Relaxed structures: P63/mmc Zn(0001) on Pnma FeB(001)

8 cells of Zn(0001) on 3 of FeB(001), with [11-20] along [100]; the film is strained by +4.2% and −3.9% in the plane and −0.5% along its normal. The learned potential PET-MAD placed the film on the substrate, for up to three pairs of terminations. DFT then relaxed up to 6 Å on each side of the interface, with the rest of the substrate held and the rest of the film rigid, and the same atoms of each slab alone.

The interface (B36Fe36Zn40), relaxed in r2SCAN+rVV10:
112
Lattice="0 5.4772 0 -8.7472 0 0 0 0 35.84" pbc="T T F"
Fe -6.56 0.98 6.68
Fe -3.645 0.98 6.68
Fe -0.729 0.98 6.68
B -8.018 2.543 6.662
B -5.103 2.543 6.662
B -2.187 2.543 6.662
Fe -6.56 3.719 7.745
Fe -3.645 3.719 7.745
Fe -0.729 3.719 7.745
B -8.018 5.282 7.764
B -5.103 5.282 7.764
B -2.187 5.282 7.764
B -6.56 0.195 8.695
B -3.645 0.195 8.695
B -0.729 0.195 8.695
Fe -8.018 1.758 8.713
Fe -5.103 1.758 8.713
Fe -2.187 1.758 8.713
B -6.56 2.934 9.797
B -3.645 2.934 9.797
B -0.729 2.934 9.797
Fe -8.018 4.497 9.779
Fe -5.103 4.497 9.779
Fe -2.187 4.497 9.779
Fe -6.56 0.98 10.747
Fe -3.645 0.98 10.747
Fe -0.729 0.98 10.747
B -8.018 2.543 10.729
B -5.103 2.543 10.729
B -2.187 2.543 10.729
Fe -6.56 3.719 11.813
Fe -3.645 3.719 11.813
Fe -0.729 3.719 11.813
B -8.018 5.282 11.831
B -5.103 5.282 11.831
B -2.187 5.282 11.831
B -6.56 0.195 12.763
B -3.645 0.195 12.763
B -0.729 0.195 12.763
Fe -8.018 1.758 12.781
Fe -5.103 1.758 12.781
Fe -2.187 1.758 12.781
B -3.644 2.932 13.839
Fe -5.11 4.506 13.837
Fe -2.177 4.504 13.837
B -6.561 2.933 13.861
B -0.725 2.933 13.86
Fe -8.017 4.513 13.86
Fe -6.568 0.985 14.813
Fe -3.644 0.984 14.79
Fe -0.713 0.986 14.811
B -8.015 2.553 14.811
B -5.103 2.553 14.807
B -2.185 2.552 14.803
Fe -3.646 3.753 15.794
Fe -6.562 3.736 15.859
Fe -0.714 3.73 15.86
B -5.104 5.307 15.899
B -2.179 5.303 15.891
B -8.017 5.303 15.979
B -6.546 0.186 16.817
B -3.638 0.206 16.768
B -0.741 0.189 16.819
Fe -2.184 1.808 16.842
Fe -8.018 1.817 16.909
Fe -5.087 1.808 16.869
B -3.635 2.984 17.733
Fe -5.038 4.446 17.837
Fe -2.235 4.437 17.818
B -6.506 3.009 17.896
B -0.783 2.994 17.915
Fe -8.019 4.457 17.973
Zn -3.632 0.937 18.942
Zn -1.09 0.945 18.932
Zn -6.221 0.955 18.911
Zn -8.03 2.529 19.621
Zn -3.63 3.612 19.86
Zn -6.037 4.027 20.051
Zn -1.217 4.089 20.061
Zn -7.98 0.097 20.372
Zn -2.648 1.531 21.248
Zn -6.999 1.732 22.025
Zn -4.823 0.324 22.117
Zn -4.808 2.949 22.182
Zn -0.566 2.891 22.26
Zn -2.724 4.346 22.258
Zn -0.644 0.31 22.389
Zn -7.069 4.383 22.401
Zn -7.799 0.268 24.543
Zn -3.425 0.268 24.543
Zn -5.612 1.637 24.543
Zn -1.239 1.637 24.543
Zn -7.799 3.007 24.543
Zn -3.425 3.007 24.543
Zn -5.612 4.376 24.543
Zn -1.239 4.376 24.543
Zn -4.903 0.266 26.829
Zn -0.529 0.266 26.829
Zn -7.09 1.635 26.829
Zn -2.716 1.635 26.829
Zn -4.903 3.005 26.829
Zn -0.529 3.005 26.829
Zn -7.09 4.374 26.829
Zn -2.716 4.374 26.829
Zn -7.781 0.269 29.202
Zn -3.407 0.269 29.202
Zn -5.594 1.639 29.202
Zn -1.221 1.639 29.202
Zn -7.781 3.008 29.202
Zn -3.407 3.008 29.202
Zn -5.594 4.377 29.202
Zn -1.221 4.377 29.202

The strained slab of P63/mmc Zn(0001) alone (Zn40), relaxed in r2SCAN+rVV10:
40
Lattice="0 5.4772 0 -8.7472 0 0 0 0 22.4" pbc="T T F"
Zn -7.772 0.265 6.442
Zn -3.398 0.265 6.441
Zn -5.585 1.634 6.44
Zn -1.211 1.634 6.439
Zn -7.771 3.004 6.442
Zn -3.398 3.004 6.442
Zn -5.585 4.373 6.438
Zn -1.211 4.373 6.441
Zn -4.875 0.265 8.885
Zn -0.501 0.265 8.885
Zn -7.061 1.635 8.884
Zn -2.688 1.634 8.885
Zn -4.875 3.004 8.884
Zn -0.501 3.004 8.885
Zn -7.062 4.373 8.885
Zn -2.688 4.373 8.884
Zn -7.78 0.266 11.2
Zn -3.406 0.266 11.2
Zn -5.593 1.635 11.2
Zn -1.219 1.635 11.2
Zn -7.78 3.004 11.2
Zn -3.406 3.004 11.2
Zn -5.593 4.373 11.2
Zn -1.219 4.373 11.2
Zn -4.884 0.264 13.486
Zn -0.51 0.264 13.486
Zn -7.07 1.633 13.486
Zn -2.697 1.633 13.486
Zn -4.884 3.002 13.486
Zn -0.51 3.002 13.486
Zn -7.07 4.371 13.486
Zn -2.697 4.371 13.486
Zn -7.762 0.267 15.86
Zn -3.388 0.267 15.86
Zn -5.575 1.636 15.86
Zn -1.201 1.636 15.86
Zn -7.762 3.005 15.86
Zn -3.388 3.005 15.86
Zn -5.575 4.375 15.86
Zn -1.201 4.375 15.86

The interface (B36Fe36Zn40), relaxed in r2SCAN+rVV10:
112
Lattice="0 5.4772 0 -8.7472 0 0 0 0 35.84" pbc="T T F"
Fe -6.56 3.719 6.692
Fe -3.645 3.719 6.692
Fe -0.729 3.719 6.692
B -8.018 5.282 6.71
B -5.103 5.282 6.71
B -2.187 5.282 6.71
B -6.56 0.195 7.642
B -3.645 0.195 7.642
B -0.729 0.195 7.642
Fe -8.018 1.758 7.66
Fe -5.103 1.758 7.66
Fe -2.187 1.758 7.66
B -6.56 2.934 8.744
B -3.645 2.934 8.744
B -0.729 2.934 8.744
Fe -8.018 4.497 8.726
Fe -5.103 4.497 8.726
Fe -2.187 4.497 8.726
Fe -6.56 0.98 9.694
Fe -3.645 0.98 9.694
Fe -0.729 0.98 9.694
B -8.018 2.543 9.675
B -5.103 2.543 9.675
B -2.187 2.543 9.675
Fe -6.56 3.719 10.759
Fe -3.645 3.719 10.759
Fe -0.729 3.719 10.759
B -8.018 5.282 10.778
B -5.103 5.282 10.778
B -2.187 5.282 10.778
B -6.56 0.195 11.709
B -3.645 0.195 11.709
B -0.729 0.195 11.709
Fe -8.018 1.758 11.727
Fe -5.103 1.758 11.727
Fe -2.187 1.758 11.727
B -6.56 2.934 12.811
B -3.645 2.934 12.811
B -0.729 2.934 12.811
Fe -8.018 4.497 12.793
Fe -5.103 4.497 12.793
Fe -2.187 4.497 12.793
B -8.017 2.542 13.733
B -5.099 2.541 13.739
B -2.189 2.539 13.738
Fe -6.559 0.985 13.773
Fe -3.642 0.979 13.778
Fe -0.729 0.983 13.771
Fe -6.556 3.702 14.826
Fe -3.641 3.7 14.834
Fe -0.731 3.703 14.823
B -8.016 5.28 14.83
B -5.099 5.273 14.848
B -2.188 5.276 14.845
B -6.561 0.185 15.785
B -3.643 0.174 15.795
B -0.725 0.185 15.784
Fe -5.1 1.744 15.784
Fe -2.183 1.747 15.782
Fe -8.013 1.761 15.773
Fe -8.014 4.461 16.785
Fe -5.108 4.494 16.846
Fe -2.182 4.489 16.839
B -3.646 2.897 16.891
B -6.556 2.96 16.931
B -0.722 2.961 16.934
Fe -6.597 1.011 17.807
Fe -0.672 1.019 17.783
B -5.118 2.531 17.764
B -2.168 2.541 17.759
B -8.01 2.597 17.789
Fe -3.642 0.93 17.919
Zn -3.667 3.754 18.965
Zn -7.986 4.583 19.229
Zn -1.597 4.94 19.475
Zn -5.651 5.023 19.588
Zn -7.993 1.74 19.859
Zn -5.494 2.177 19.93
Zn -1.74 2.175 19.852
Zn -3.557 0.564 20.472
Zn -0.431 3.681 21.468
Zn -4.787 3.77 21.862
Zn -7.076 5.001 22.043
Zn -0.483 0.909 22.135
Zn -7.068 2.388 22.241
Zn -2.672 2.296 22.328
Zn -4.963 0.956 22.418
Zn -2.557 4.89 22.43
Zn -7.746 0.913 24.563
Zn -3.372 0.913 24.563
Zn -5.559 2.282 24.563
Zn -1.185 2.282 24.563
Zn -7.746 3.651 24.563
Zn -3.372 3.651 24.563
Zn -5.559 5.021 24.563
Zn -1.185 5.021 24.563
Zn -4.85 0.911 26.849
Zn -0.476 0.911 26.849
Zn -7.037 2.28 26.849
Zn -2.663 2.28 26.849
Zn -4.85 3.65 26.849
Zn -0.476 3.65 26.849
Zn -7.037 5.019 26.849
Zn -2.663 5.019 26.849
Zn -7.728 0.914 29.223
Zn -3.354 0.914 29.223
Zn -5.541 2.284 29.223
Zn -1.167 2.284 29.223
Zn -7.728 3.653 29.223
Zn -3.354 3.653 29.223
Zn -5.541 5.022 29.223
Zn -1.167 5.022 29.223
